Relaxed structures: Fm-3m Au(111) on Cmcm NbB(010)

16 cells of Au(111) on 11 of NbB(010), with [1-43] along [301]; the film is strained by −0.3% and −1.9% in the plane and +1.5% along its normal. The learned potential PET-MAD placed the film on the substrate, for up to three pairs of terminations. DFT then relaxed up to 6 Å on each side of the interface, with the rest of the substrate held and the rest of the film rigid, and the same atoms of each slab alone.

The interface (Au80B66Nb66), relaxed in r2SCAN+rVV10:
212
Lattice="3.1642 9.8767 0 -9.4926 6.5845 0 0 0 38.4" pbc="T T F"
Nb -2.376 3.291 7.52
Nb 0.788 3.291 7.52
Nb -8.705 6.583 7.52
Nb -5.54 6.583 7.52
Nb -2.376 6.583 7.52
Nb 0.788 6.583 7.52
Nb -5.54 9.876 7.52
Nb -2.376 9.876 7.52
Nb 0.788 9.876 7.52
Nb -5.54 13.168 7.52
Nb -2.376 13.168 7.52
B -0.794 1.641 8.256
B -3.958 4.934 8.256
B -0.794 4.934 8.256
B -7.122 8.226 8.256
B -3.958 8.226 8.256
B -0.794 8.226 8.256
B 2.37 8.226 8.256
B -7.122 11.518 8.256
B -3.958 11.518 8.256
B -0.794 11.518 8.256
B -3.958 14.81 8.256
B -5.539 4.937 9.241
B -2.375 4.937 9.241
B 0.789 4.937 9.241
B -8.703 8.229 9.241
B -5.539 8.229 9.241
B -2.375 8.229 9.241
B 0.789 8.229 9.241
B -5.539 11.521 9.241
B -2.375 11.521 9.241
B 0.789 11.521 9.241
B -5.539 14.814 9.241
Nb -3.954 3.29 10.001
Nb -0.79 3.29 10.001
Nb -7.119 6.582 10.001
Nb -3.954 6.582 10.001
Nb -0.79 6.582 10.001
Nb -7.119 9.874 10.001
Nb -3.954 9.874 10.001
Nb -0.79 9.874 10.001
Nb 2.374 9.874 10.001
Nb -7.119 13.167 10.001
Nb -3.954 13.167 10.001
Nb -2.373 1.647 11.818
Nb -5.537 4.939 11.818
Nb -2.373 4.939 11.818
Nb 0.791 4.939 11.818
Nb -8.702 8.231 11.818
Nb -5.537 8.231 11.818
Nb -2.373 8.231 11.818
Nb 0.791 8.231 11.818
Nb -5.537 11.524 11.818
Nb -2.373 11.524 11.818
Nb -5.537 14.816 11.818
B -3.955 3.292 12.572
B -0.791 3.292 12.572
B -7.119 6.584 12.572
B -3.955 6.584 12.572
B -0.791 6.584 12.572
B -7.119 9.877 12.572
B -3.955 9.877 12.572
B -0.791 9.877 12.572
B 2.373 9.877 12.572
B -7.119 13.169 12.572
B -3.955 13.169 12.572
B -2.373 3.292 13.598
B 0.791 3.292 13.598
B -8.702 6.585 13.598
B -5.537 6.585 13.598
B -2.373 6.585 13.598
B 0.791 6.585 13.598
B -5.537 9.877 13.598
B -2.373 9.877 13.598
B 0.791 9.877 13.598
B -5.537 13.169 13.598
B -2.373 13.169 13.598
Nb -0.79 1.646 14.341
Nb -7.121 4.941 14.338
Nb -3.954 4.936 14.335
Nb -0.786 4.939 14.34
Nb -7.12 8.234 14.341
Nb -3.954 8.23 14.335
Nb -0.787 8.23 14.341
Nb 2.371 8.231 14.342
Nb -7.121 11.524 14.344
Nb -3.956 11.524 14.336
Nb -0.789 11.52 14.338
Nb -2.368 3.281 16.181
Nb 0.796 3.301 16.209
Nb -8.702 6.598 16.191
Nb -5.537 6.591 16.19
Nb -2.366 6.578 16.176
Nb 0.792 6.584 16.219
Nb -5.536 9.882 16.19
Nb -2.37 9.874 16.186
Nb 0.79 9.87 16.202
Nb -5.539 13.178 16.183
Nb -2.37 13.164 16.189
B -3.952 4.935 16.95
B -0.788 1.649 16.991
B -7.12 4.942 16.959
B -0.782 4.921 16.99
B -7.12 8.249 16.984
B -3.951 8.233 16.964
B -0.783 8.207 16.996
B 2.371 8.252 16.99
B -7.122 11.549 17
B -3.954 11.524 16.966
B -0.786 11.505 16.981
B -5.535 4.938 17.864
B -2.367 4.917 17.875
B 0.794 4.941 17.929
B -8.699 8.247 17.917
B -5.535 8.238 17.874
B -2.363 8.217 17.88
B 0.792 8.229 17.924
B -5.541 11.541 17.893
B -2.366 11.518 17.871
B 0.791 11.508 17.903
B -5.54 14.838 17.892
Nb -3.91 3.293 18.72
Nb -7.134 6.586 18.727
Nb -3.887 6.574 18.719
Nb -3.997 13.177 18.734
Nb -0.847 3.266 18.835
Nb -0.883 6.52 18.818
Nb -0.833 9.842 18.779
Nb -7.063 9.907 18.775
Nb -3.938 9.883 18.76
Nb 2.388 9.911 18.831
Nb -7.044 13.238 18.813
Au -5.486 4.953 20.571
Au -5.403 7.981 20.635
Au -2.409 11.825 20.675
Au -2.666 9.039 21.103
Au -5.116 10.76 21.123
Au -0.687 1.665 21.173
Au -0.546 4.724 21.167
Au -2.92 6.242 21.244
Au -0.27 7.592 21.236
Au 2.318 8.506 21.192
Au -3.015 3.371 21.268
Au -7.863 6.563 21.328
Au 0.018 10.388 21.292
Au -7.468 12.239 21.29
Au -4.84 13.568 21.29
Au -7.748 9.441 21.352
Au -4.789 3.488 23.514
Au -4.594 6.349 23.541
Au -4.367 9.2 23.541
Au -1.804 10.507 23.575
Au -4.14 12.07 23.623
Au -0.032 0.187 23.669
Au -2.403 1.864 23.706
Au 0.141 3.084 23.677
Au -2.22 4.754 23.69
Au -7.107 5.087 23.664
Au 0.363 5.959 23.672
Au -2.009 7.635 23.66
Au -6.915 7.974 23.674
Au 0.586 8.84 23.697
Au -6.72 10.852 23.701
Au -6.535 13.746 23.694
Au -1.466 3.235 26.049
Au 1.105 4.47 26.049
Au -3.839 4.881 26.049
Au -1.268 6.116 26.049
Au -6.212 6.528 26.049
Au 1.303 7.351 26.049
Au -3.641 7.762 26.049
Au -8.585 8.174 26.049
Au -1.07 8.997 26.049
Au -6.014 9.408 26.049
Au 1.501 10.231 26.049
Au -3.443 10.643 26.049
Au -0.873 11.877 26.049
Au -5.817 12.289 26.049
Au -3.246 13.524 26.049
Au -5.619 15.17 26.049
Au -0.742 1.727 28.462
Au -3.115 3.373 28.462
Au -0.544 4.607 28.462
Au -5.488 5.019 28.462
Au -2.917 6.253 28.462
Au -7.861 6.665 28.462
Au -0.346 7.488 28.462
Au -5.29 7.9 28.462
Au 2.225 8.723 28.462
Au -2.719 9.134 28.462
Au -7.663 9.546 28.462
Au -0.148 10.369 28.462
Au -5.093 10.78 28.462
Au -2.522 12.015 28.462
Au -7.466 12.426 28.462
Au -4.895 13.661 28.462
Au -0.017 0.224 30.935
Au -2.39 1.87 30.935
Au 0.181 3.105 30.935
Au -4.763 3.517 30.935
Au -2.192 4.751 30.935
Au -7.136 5.163 30.935
Au 0.379 5.986 30.935
Au -4.565 6.397 30.935
Au -1.994 7.632 30.935
Au -6.938 8.043 30.935
Au 0.577 8.866 30.935
Au -4.367 9.278 30.935
Au -1.797 10.512 30.935
Au -6.741 10.924 30.935
Au -4.17 12.159 30.935
Au -6.543 13.805 30.935

The strained slab of Fm-3m Au(111) alone (Au80), relaxed in r2SCAN+rVV10:
80
Lattice="3.1642 9.8767 0 -9.4926 6.5845 0 0 0 23.04" pbc="T T F"
Au -0.741 1.657 6.715
Au -3.115 3.304 6.715
Au -0.544 4.538 6.715
Au -5.488 4.95 6.715
Au -2.917 6.184 6.715
Au -7.861 6.596 6.715
Au -0.346 7.419 6.715
Au -5.29 7.831 6.715
Au 2.225 8.653 6.714
Au -2.719 9.065 6.715
Au -7.663 9.477 6.715
Au -0.148 10.3 6.715
Au -5.092 10.711 6.714
Au -2.521 11.946 6.715
Au -7.465 12.357 6.715
Au -4.894 13.592 6.714
Au -0.008 0.172 9.142
Au -2.381 1.818 9.142
Au 0.19 3.053 9.142
Au -4.754 3.465 9.142
Au -2.183 4.699 9.142
Au -7.127 5.11 9.142
Au 0.388 5.933 9.142
Au -4.556 6.345 9.142
Au -1.985 7.58 9.142
Au -6.929 7.991 9.142
Au 0.586 8.814 9.142
Au -4.359 9.226 9.142
Au -1.788 10.46 9.142
Au -6.731 10.872 9.142
Au -4.16 12.106 9.142
Au -6.534 13.752 9.142
Au -1.459 3.218 11.522
Au 1.112 4.453 11.522
Au -3.832 4.864 11.522
Au -1.261 6.099 11.522
Au -6.205 6.51 11.522
Au 1.31 7.333 11.522
Au -3.634 7.745 11.522
Au -8.578 8.157 11.522
Au -1.063 8.98 11.522
Au -6.007 9.391 11.522
Au 1.508 10.214 11.522
Au -3.437 10.626 11.522
Au -0.866 11.86 11.522
Au -5.81 12.272 11.522
Au -3.239 13.506 11.522
Au -5.612 15.152 11.522
Au -0.735 1.71 13.934
Au -3.108 3.356 13.934
Au -0.537 4.59 13.934
Au -5.481 5.002 13.934
Au -2.91 6.236 13.934
Au -7.854 6.648 13.934
Au -0.339 7.471 13.934
Au -5.283 7.883 13.934
Au 2.232 8.706 13.934
Au -2.712 9.117 13.934
Au -7.656 9.529 13.934
Au -0.141 10.352 13.934
Au -5.086 10.763 13.934
Au -2.515 11.998 13.934
Au -7.459 12.409 13.934
Au -4.888 13.644 13.934
Au -0.01 0.207 16.407
Au -2.383 1.853 16.407
Au 0.188 3.088 16.407
Au -4.756 3.499 16.407
Au -2.185 4.734 16.407
Au -7.129 5.146 16.407
Au 0.386 5.969 16.407
Au -4.558 6.38 16.407
Au -1.987 7.615 16.407
Au -6.931 8.026 16.407
Au 0.584 8.849 16.407
Au -4.361 9.261 16.407
Au -1.79 10.495 16.407
Au -6.734 10.907 16.407
Au -4.163 12.141 16.407
Au -6.536 13.788 16.407
